Relaxed surfaces of TiAlOsIr (F-43m)

Miller indices refer to the conventional cell with roughly a = 6.1 Å. A slab's termination, or an adsorbate's site, needn't be the most stable one. Unless it was free, the lattice is the bulk crystal's, which may come from another functional.

A (110) slab (7 Al, 7 Ir, 7 Os and 7 Ti atoms), relaxed in r2SCAN:
28
Lattice="4.2975 0 0 0 6.0776 0 0 0 27.5926" pbc="T T F"
Al 0 6.06 7.242
Ti 0 3.032 7.337
Os 2.149 1.44 7.448
Ir 2.149 4.617 7.459
Ti 2.149 0.009 9.485
Ir 0 1.534 9.51
Al 2.149 3.036 9.477
Os 0 4.549 9.497
Al 0 0.003 11.648
Ti 0 3.047 11.638
Os 2.149 1.526 11.659
Ir 2.149 4.561 11.656
Ti 2.149 0.008 13.796
Ir 0 1.526 13.796
Al 2.149 3.045 13.796
Os 0 4.565 13.796
Al 0 0.003 15.944
Os 2.149 1.526 15.933
Ir 2.149 4.561 15.936
Ti 0 3.047 15.954
Ti 2.149 0.009 18.107
Ir 0 1.534 18.083
Al 2.149 3.036 18.116
Os 0 4.549 18.095
Os 2.149 1.44 20.144
Ir 2.149 4.617 20.134
Ti 0 3.032 20.256
Al 0 6.06 20.351

A (111) slab (8 Al, 8 Ir, 8 Os and 8 Ti atoms), relaxed in r2SCAN with the first 14 atoms held:
32
Lattice="4.2975 0 0 0 7.4435 0 0 0 28.7357" pbc="T T F"
Ti 2.149 1.241 11.736
Ti 0 4.962 11.736
Os 0 0 12.613
Os 2.149 3.722 12.613
Al 0 2.481 13.491
Al 2.149 6.203 13.491
Ir 2.149 1.241 14.368
Ir 0 4.962 14.368
Ti 0 0 15.245
Ti 2.149 3.722 15.245
Os 0 2.481 16.122
Os 2.149 6.203 16.122
Al 2.149 1.241 17
Al 0 4.962 17
Ir 0 0.016 7.671
Ti 2.149 6.077 8.217
Ti 0 2.583 8.286
Os 2.149 1.222 9.087
Os 0 4.974 9.153
Al 2.149 3.701 9.856
Al 0 0.007 10.072
Ir 0 2.491 10.842
Ir 2.149 6.191 10.856
Ir 0 0.007 17.834
Ir 2.149 3.717 17.83
Ti 2.149 6.18 18.72
Ti 0 2.512 18.891
Os 2.149 1.238 19.605
Os 0 4.99 19.639
Al 2.149 3.701 20.44
Al 0 0.127 20.548
Ir 2.149 6.237 21.061

A (331) slab (16 Al, 16 Ir, 16 Os and 16 Ti atoms), relaxed in r2SCAN with the first 22 atoms held:
64
Lattice="8.5951 0 0 2.1488 9.3662 0 0 0 25.8544" pbc="T T F"
Al 4.298 6.901 11.184
Al 8.595 6.901 11.184
Ir 2.149 5.423 11.533
Ir 6.446 5.423 11.533
Ti 4.298 3.944 11.881
Ti 8.595 3.944 11.881
Os 2.149 2.465 12.23
Os 6.446 2.465 12.23
Al 4.298 0.986 12.579
Al 8.595 0.986 12.579
Ir 4.298 8.873 12.927
Ir 8.595 8.873 12.927
Ti 2.149 7.394 13.276
Ti 6.446 7.394 13.276
Os 4.298 5.916 13.624
Os 8.595 5.916 13.624
Al 2.149 4.437 13.973
Al 6.446 4.437 13.973
Ir 4.298 2.958 14.322
Ir 8.595 2.958 14.322
Ti 2.149 1.479 14.67
Ti 6.446 1.479 14.67
Ir 6.363 4.228 7.65
Ti 4.179 2.818 7.76
Ti 8.69 2.869 7.794
Os 2.145 1.342 8.212
Os 6.449 1.458 8.207
Al 6.49 9.303 8.286
Al 10.705 9.288 8.283
Ir 8.595 7.94 8.829
Ir 4.309 7.975 8.808
Ti 6.442 6.449 9.018
Ti 2.178 6.384 9.05
Os 4.308 4.901 9.422
Os 8.596 4.926 9.414
Al 2.152 3.504 9.713
Al 6.458 3.414 9.896
Ir 4.281 1.964 10.163
Ir 8.614 1.971 10.158
Ti 2.149 0.468 10.524
Ti 6.448 0.478 10.473
Os 2.151 8.358 10.832
Os 6.447 8.37 10.853
Os 0.003 0.003 15.004
Os 4.294 0 15.01
Al 4.3 7.896 15.376
Al 8.594 7.893 15.359
Ir 2.146 6.444 15.674
Ir 6.45 6.439 15.678
Ti 4.29 4.937 16.041
Ti 8.594 4.861 16.194
Os 2.148 3.411 16.427
Os 6.441 3.428 16.444
Al 8.588 2.016 16.845
Al 4.304 1.98 16.899
Ir 2.151 0.559 16.972
Ir 6.452 0.552 16.957
Ti 2.187 8.407 17.429
Ti 6.418 8.395 17.442
Os 4.304 6.853 17.706
Os 8.594 6.897 17.664
Al 2.065 5.438 18.102
Al 6.553 5.449 18.136
Ir 4.324 4.224 18.274

A (331) slab (16 Al, 16 Ir, 16 Os and 16 Ti atoms), relaxed in r2SCAN with the first 22 atoms held:
64
Lattice="8.5951 0 0 2.1488 9.3662 0 0 0 25.8544" pbc="T T F"
Al 4.298 6.901 11.184
Al 8.595 6.901 11.184
Ir 2.149 5.423 11.533
Ir 6.446 5.423 11.533
Ti 4.298 3.944 11.881
Ti 8.595 3.944 11.881
Os 2.149 2.465 12.23
Os 6.446 2.465 12.23
Al 4.298 0.986 12.579
Al 8.595 0.986 12.579
Ir 4.298 8.873 12.927
Ir 8.595 8.873 12.927
Ti 2.149 7.394 13.276
Ti 6.446 7.394 13.276
Os 4.298 5.916 13.624
Os 8.595 5.916 13.624
Al 2.149 4.437 13.973
Al 6.446 4.437 13.973
Ir 4.298 2.958 14.322
Ir 8.595 2.958 14.322
Ti 2.149 1.479 14.67
Ti 6.446 1.479 14.67
Ir 6.432 3.988 7.599
Ti 4.093 2.937 7.784
Ti 8.787 2.947 7.79
Os 2.143 1.353 8.201
Os 6.444 1.485 8.18
Al 6.503 9.311 8.294
Al 10.684 9.301 8.289
Ir 8.587 7.921 8.836
Ir 4.304 7.975 8.816
Ti 2.168 6.387 9.039
Ti 6.429 6.421 8.999
Os 4.299 4.912 9.429
Os 8.593 4.928 9.424
Al 2.144 3.496 9.749
Al 6.452 3.428 9.91
Ir 4.283 1.964 10.16
Ir 8.609 1.964 10.159
Ti 2.149 0.465 10.518
Ti 6.446 0.47 10.46
Os 2.15 8.357 10.834
Os 6.445 8.362 10.849
Os 0.003 0.004 15.007
Os 4.296 0.001 15.013
Al 4.3 7.897 15.375
Al 8.594 7.894 15.36
Ir 2.146 6.444 15.677
Ir 6.45 6.441 15.678
Ti 4.293 4.94 16.04
Ti 8.596 4.864 16.188
Os 2.149 3.414 16.431
Os 6.444 3.425 16.44
Al 8.592 2.014 16.846
Al 4.301 1.98 16.898
Ir 2.15 0.557 16.975
Ir 6.452 0.557 16.962
Ti 2.183 8.408 17.432
Ti 6.418 8.397 17.444
Os 4.303 6.853 17.707
Os 8.597 6.897 17.667
Al 2.059 5.44 18.109
Al 6.549 5.449 18.126
Ir 4.311 4.226 18.271

A (100) slab (10 Al, 10 Ir, 10 Os and 10 Ti atoms), relaxed in r2SCAN:
40
Lattice="6.0776 0 0 0 6.0776 0 0 0 29.894" pbc="T T F"
Ir 1.519 1.519 7.583
Os 1.519 4.558 7.579
Ti 0.03 3.082 8.826
Ti 3.009 6.034 8.826
Al 3.068 3.048 8.867
Al 6.048 6.068 8.867
Ir 4.558 1.519 10.344
Os 1.519 1.519 10.392
Ir 1.519 4.558 10.41
Os 4.558 4.558 10.362
Ti 0 0.009 11.898
Al 3.062 0.006 11.908
Ti 3.039 3.03 11.898
Al 6.055 3.033 11.908
Ir 1.519 1.519 13.425
Os 4.558 1.519 13.432
Os 1.519 4.558 13.423
Ir 4.558 4.558 13.43
Al 0.001 0 14.947
Ti 3.034 0 14.947
Ti 0.005 3.039 14.947
Al 3.037 3.039 14.947
Os 1.519 1.519 16.471
Ir 4.558 1.519 16.464
Ir 1.519 4.558 16.469
Os 4.558 4.558 16.462
Ti 3.039 3.048 17.996
Al 6.055 3.045 17.986
Ti 0 6.068 17.996
Al 3.062 6.071 17.986
Ir 1.519 1.519 19.484
Os 4.558 1.519 19.532
Os 1.519 4.558 19.503
Ir 4.558 4.558 19.55
Al 6.048 0.01 21.027
Al 3.068 3.029 21.027
Ti 3.009 0.044 21.068
Ti 0.03 2.995 21.068
Os 1.519 1.519 22.315
Ir 1.519 4.558 22.311
